Relaxed structures: amorphous Fe58P21Si11W10

A learned potential made each cell by melting and quenching, and DFT then relaxed it at 0 K.

A cell of the glass, with its volume free (Fe57P20Si11W10), relaxed in r2SCAN:
98
Lattice="10.6268 0 0 0 10.6268 0 0 0 10.6268" pbc="T T T"
Fe 6.704 6.604 0.036
W 3.506 9.749 -0.001
Si 8.811 7.645 0.161
Fe 9.477 9.98 0.31
W 0.411 6.193 0.425
Fe 4.353 5.635 0.813
Si 7.584 0.385 0.882
Fe 6.603 2.465 1.104
P 8.546 3.634 1.301
Fe 1.363 10.514 1.285
Si 3.595 1.27 1.386
Fe 1.678 2.632 1.441
W 2.54 7.63 1.741
Fe 5.445 10.528 1.838
Fe 9.71 1.653 1.894
Fe 10.29 8.307 1.888
Fe 4.375 3.49 1.952
Si 2.315 5.09 2.062
W 8.584 6.011 2.149
Fe 5.067 8.074 2.128
Fe 10.591 4.228 2.187
P 6.195 6.055 2.24
Fe 7.479 8.73 2.189
P 9.319 10.143 2.685
Fe 3.27 9.827 2.969
Fe 7.274 0.679 3.195
P 1.912 1.065 3.205
Fe 0.475 6.556 3.161
P 6.167 2.713 3.275
Fe 4.284 5.712 3.391
Fe 8.448 3.027 3.631
Fe 2.625 3.253 3.624
Fe 4.44 1.28 3.79
P 1.647 8.368 3.915
Fe 0.272 2.448 3.969
Si 5.607 9.629 4.011
Fe 6.482 7.325 4.09
P 1.002 4.686 4.226
Fe 6.775 4.874 4.156
P 8.85 7.186 4.188
Fe 10.222 8.877 4.45
Fe 9.434 0.715 4.494
Fe 9.439 4.947 4.614
Fe 3.811 7.886 4.594
Fe 4.804 3.743 4.915
Fe 7.869 9.392 5.067
Si 7.392 1.449 5.388
P 3.203 5.747 5.377
P 3.365 2.052 5.647
W 1.009 6.452 5.948
W 3.915 10.237 5.909
P 0.449 1.065 6.027
Fe 9.341 2.668 6.132
Fe 7.886 6.598 6.125
Fe 5.741 8.415 6.108
W 1.351 3.387 6.217
Fe 7.195 3.794 6.29
W 5.396 5.977 6.27
W 1.337 9.362 6.298
Fe 5.411 1.903 6.436
Si 9.551 8.241 6.59
P 9.423 5.122 6.78
Si 6.381 10.45 6.941
Fe 9.243 10.569 6.894
Fe 3.273 7.605 7.076
Fe 2.252 1.1 7.401
Fe 3.037 5.104 7.544
Si 5.013 3.79 7.61
P 8.356 1.719 7.965
P 6.683 7.282 7.974
P 2.881 9.723 8.238
Fe 0.092 2.056 8.257
Fe 0.707 7.736 8.297
Fe 4.523 0.781 8.366
Fe 8.93 3.775 8.422
W 0.564 5.177 8.422
Fe 5.077 8.844 8.42
P 2.139 3.254 8.509
Fe 6.944 5.071 8.46
Fe 8.948 6.86 8.523
P 9.316 9.258 8.785
Fe 7.424 0.045 9.018
Fe 6.541 2.639 8.955
Fe 4.729 5.923 8.972
Fe 0.793 10.194 8.993
Fe 2.585 6.954 9.511
Fe 2.343 1.493 9.886
Fe 4.231 2.971 10.097
Fe 8.691 2.02 10.204
Si 5.542 0.837 10.318
Fe 8.828 5.164 10.279
P 0.138 1.158 10.448
Fe 0.055 3.464 10.431
Fe 2.372 4.498 10.439
P 6.038 4.295 10.544
P 4.576 7.648 10.539
Si 1.01 8.575 10.568
Fe 6.413 9.103 10.59

A cell of the glass, with its volume free (Fe59P22Si11W10), relaxed in r2SCAN:
102
Lattice="10.7708 0 0 0 10.7708 0 0 0 10.7708" pbc="T T T"
Fe 4.83 4.585 0.146
P 6.933 9.76 0.159
Fe 4.386 2.199 0.307
Si 6.76 2.967 0.371
W 10.025 3.573 0.401
Fe 7.82 5.024 0.385
P 6.112 6.434 0.494
P 2.683 9.133 0.487
Fe 10.147 6.414 0.561
Fe 4.647 10.34 0.719
Fe 8.641 1.207 0.855
P 10.497 10.505 1.168
W 3.749 6.87 1.278
Fe 2.027 0.431 1.413
P 1.102 2.557 1.533
Fe 5.932 8.351 1.646
Fe 6.315 1.116 1.683
Fe 2.94 3.808 1.807
Fe 8.299 7.331 1.784
Si 1.337 6.036 1.907
Fe 1.016 8.717 1.998
Fe 8.152 9.81 2.041
Fe 5.444 3.514 2.414
Si 9.328 5.052 2.368
Fe 7.889 3.13 2.519
Si 4.167 1.304 2.568
Fe 3.671 9.29 2.633
Fe 6.519 5.769 2.712
Fe 10.174 2.729 3.119
P 9.786 8.672 3.079
P 7.792 0.947 3.333
P 3.577 5.413 3.332
Fe 10.551 6.671 3.511
Fe 2.302 7.353 3.545
Fe 1.587 1.75 3.604
W 5.858 10.084 3.582
Fe 4.847 7.311 3.74
P 7.086 7.958 3.66
P 1.931 10.196 3.687
Fe 3.613 3.178 4.116
W 1.316 4.578 4.094
P 7.003 4.093 4.342
Fe 5.938 1.982 4.459
Fe 8.896 10.182 4.489
Fe 3.637 0.55 4.669
P 10.4 0.999 4.677
Fe 9.24 4.337 4.682
Fe 0.653 8.746 4.745
Fe 5.043 4.81 5.005
P 9.327 6.411 5.297
Fe 8.456 2.046 5.386
Fe 7.05 6.296 5.415
W 3.295 8.83 5.389
Si 1.727 6.732 5.646
P 2.453 2.072 5.714
Fe 0.292 2.869 5.753
P 5.406 10.643 5.832
P 4.97 7.141 5.94
Fe 7.008 8.745 5.883
Fe 1.277 0.067 5.966
P 9.776 9.012 6.138
W 2.509 4.368 6.404
Fe 4.53 2.578 6.61
Fe 6.886 3.492 6.57
Fe 0.036 5.373 6.603
Si 8.268 10.723 6.693
Si 9.192 3.86 7.065
Fe 3.538 0.119 7.284
Fe 10.094 1.458 7.445
Si 5.129 4.966 7.386
Fe 3.425 6.669 7.394
W 8.94 7.265 7.439
Fe 5.066 8.938 7.352
Fe 6.386 1.161 7.46
Fe 0.954 8.019 7.547
Fe 1.953 1.893 7.879
Si 6.514 7.247 7.897
P 1.509 5.743 8.245
Fe 9.944 9.745 8.176
P 1.275 10.424 8.265
Fe 7.336 5.14 8.404
Fe 0.436 3.555 8.477
Fe 7.273 9.408 8.578
P 4.067 1.918 8.825
Fe 3.426 4.128 8.789
Fe 3.02 8.712 8.795
Fe 5.845 3.287 8.941
Fe 9.721 5.352 9.143
P 4.998 10.205 9.147
Si 8.549 0.431 9.189
W 8.484 2.871 9.246
P 10.192 7.784 9.436
Si 3.61 6.363 9.636
Fe 2.837 0.241 9.828
Fe 6.436 0.961 9.937
Fe 5.376 8.067 9.861
W 0.072 1.05 9.981
Fe 7.891 7.241 9.975
Fe 2.102 2.524 10.259
Fe 1.47 7.444 10.365
W 1.593 4.919 10.548
Fe 9.142 9.316 10.63

A cell of the glass, with its volume free (Fe57P20Si11W10), relaxed in r2SCAN:
98
Lattice="10.662 0 0 0 10.662 0 0 0 10.662" pbc="T T T"
Fe 5.349 4.374 0.003
Fe 4.724 7.122 0.065
W 10.489 7.356 0.093
P 3.181 5.498 0.191
Fe 7.001 1.941 0.33
Si 8.391 8.771 0.432
Fe 0.786 5.136 0.646
Fe 1.8 9.561 0.602
Fe 9.445 3.184 1.009
Fe 6.923 6.647 1.077
Si 1.054 2.829 1.152
P 3.902 8.828 1.161
Si 7.325 4.122 1.321
Fe 2.877 1.371 1.431
Fe 2.451 7.1 1.548
Fe 6.201 9.145 1.498
W 8.691 0.347 1.551
Fe 9.123 5.544 1.76
Fe 10.452 9.147 1.981
W 3.006 4.023 2.136
W 5.454 2.757 2.336
Fe 4.636 6.007 2.34
P 6.501 0.546 2.467
Si 0.375 6.766 2.548
Fe 8.443 7.799 2.605
P 1.63 10.563 2.606
P 9.835 2.105 2.917
Fe 0.317 4.376 3.175
Fe 6.803 5.466 3.314
Fe 3.97 8.451 3.322
P 6.153 7.758 3.362
P 3.654 1.794 3.599
Fe 1.425 2.137 3.564
Fe 1.541 8.522 3.635
Fe 8.56 3.783 3.815
Fe 2.482 6.128 3.829
Fe 10.523 0.169 3.873
Si 9.187 6.06 4.019
Fe 8.011 1.335 4.056
Fe 7.421 9.674 4.076
Si 9.752 8.654 4.367
W 4.314 4.088 4.472
P 6.532 2.946 4.659
Fe 2.791 10.496 4.715
P 1.845 4.229 4.9
Fe 4.871 6.495 4.877
Fe 7.552 7.329 5.171
Fe 10.306 2.666 5.303
P 2.926 7.943 5.377
W 5.228 8.879 5.646
Fe 2.756 2.309 5.817
Fe 6.912 4.94 5.765
Fe 1.02 6.506 5.824
P 0.946 0.826 5.91
Fe 0.901 9.157 5.948
W 9.139 0.134 6.041
Fe 6.603 0.501 6
Fe 9.366 5.064 5.968
P 4.362 0.581 6.307
Fe 5.205 2.744 6.517
Fe 9.633 7.669 6.486
W 8.01 2.517 6.671
P 4.722 5.062 6.717
Fe 0.925 4.165 6.906
Fe 7.537 8.974 7.049
Fe 3.151 9.474 7.14
Fe 5.979 6.87 7.247
P 8.109 6.307 7.473
P 9.593 3.885 7.802
Fe 10.341 1.58 7.942
P 1.947 6.054 7.873
P 9.917 9.536 7.855
Fe 5.544 10.065 8.025
Si 1.885 2.483 8.064
Fe 6.541 4.416 8.206
Fe 0.797 8.012 8.284
Fe 3.688 1.215 8.36
Fe 10.436 5.914 8.375
Si 4.42 8.016 8.418
Si 4.364 3.442 8.544
Fe 6.124 1.896 8.607
Fe 3.91 5.686 8.695
W 8.068 0.233 8.778
Fe 8.818 7.969 8.936
Si 1.876 10.017 8.888
Fe 8.258 2.952 9.303
P 6.331 6.231 9.49
Fe 0.253 3.49 9.586
Fe 6.539 8.477 9.555
Fe 2.508 7.677 9.796
W 8.601 5.337 9.946
Fe 3.99 10.14 10.03
Fe 1.432 1.227 10.051
Fe 2.716 3.42 10.14
Fe 10.379 9.985 10.064
P 9.668 1.46 10.27
P 6.196 10.626 10.285
Si 4.556 1.907 10.61

A cell of the glass, with its volume free (Fe59P22Si11W10), relaxed in r2SCAN:
102
Lattice="10.8005 0 0 0 10.8005 0 0 0 10.8005" pbc="T T T"
Si 10.419 7.245 0.051
P 0.775 2.413 0.31
Fe 2.105 6.564 0.326
Si 6.439 10.279 0.279
Fe 8.167 8.305 0.367
Si 1.623 10.733 0.411
Fe 8.227 3.998 0.606
Si 6.989 6.128 0.567
Fe 5.545 8.102 0.668
Fe 10.256 9.661 0.732
Fe 5.686 4.103 0.761
Fe 6.533 1.732 0.872
P 4.317 2.274 0.853
Fe 4.009 10.631 0.857
Fe 3.055 4.309 1.193
Fe 10.637 1.005 1.807
Fe 3.295 8.426 1.822
P 8.628 1.927 1.86
Fe 2.443 1.933 1.995
W 9.277 6.104 2.014
P 1.187 5.507 2.087
Fe 4.896 6.053 2.076
W 0.698 7.932 2.23
Fe 7.711 10.495 2.33
W 10.43 3.615 2.394
Fe 6.97 7.478 2.483
Si 5.489 9.508 2.533
Fe 1.678 10.312 2.64
Fe 5.068 1.064 2.781
Si 7.049 4.995 2.769
Si 9.108 8.649 2.793
Fe 4.74 3.505 3.044
Fe 7.119 2.691 3.342
Fe 2.157 4.131 3.742
Fe 1.009 1.859 3.871
Fe 2.406 6.78 3.898
Fe 4.711 7.718 3.905
P 10.688 10.772 3.882
P 2.751 8.97 4.022
Fe 0.122 6.106 4.07
Fe 9.312 1.94 4.236
P 4.139 5.442 4.178
P 6.957 0.382 4.372
P 3.501 1.731 4.391
Fe 8.8 4.609 4.37
Fe 6.927 8.806 4.388
Si 8.245 6.765 4.462
P 0.153 3.988 4.84
Fe 0.553 8.742 4.762
Fe 4.607 10.293 4.794
Fe 8.863 10.081 4.888
Fe 5.708 1.98 5.228
Fe 2.219 10.779 5.285
P 7.553 3.377 5.617
W 4.048 3.78 5.869
P 5.52 8.164 6.048
W 1.763 2.532 6.097
Si 1.71 7.149 6.155
W 10.676 0.563 6.332
Fe 3.991 6.563 6.259
Fe 7.954 1.349 6.405
W 10.059 6.408 6.356
P 9.85 8.797 6.43
Fe 9.741 3.257 6.525
Fe 6.401 10.277 6.524
Fe 7.771 8.022 6.569
P 5.771 5.239 6.87
Fe 3.584 9.236 6.913
Fe 7.949 5.213 7.081
W 4.245 1.152 7.166
Fe 1.64 4.988 7.187
Fe 1.021 9.04 7.515
Fe 6.224 2.96 7.56
Fe 8.747 10.234 7.645
Si 1.923 0.51 7.691
P 9.363 1.614 8.126
P 3.084 3.094 8.197
P 10.002 4.778 8.245
Fe 4.095 5.111 8.223
Fe 2.705 7.304 8.379
P 5.204 10.117 8.492
P 7.289 7.117 8.584
W 0.585 2.752 8.668
Fe 0.563 6.546 8.766
Fe 9.584 8.272 8.83
Fe 5.05 7.592 8.853
Fe 7.37 0.991 8.972
Fe 7.057 9.216 9.077
Fe 6.392 5.099 9.209
Fe 3.057 10.067 9.209
Fe 0.243 10.794 9.226
Fe 5.068 1.327 9.633
Fe 2.258 4.729 9.625
P 6.952 3.001 9.79
Fe 8.742 5.98 9.811
Fe 2.684 1.682 10.021
P 8.808 10.297 9.974
Fe 1.265 8.647 10.084
Si 4.363 5.854 10.414
P 3.582 8.242 10.392
Fe 9.304 1.973 10.458
W 10.742 4.665 10.673
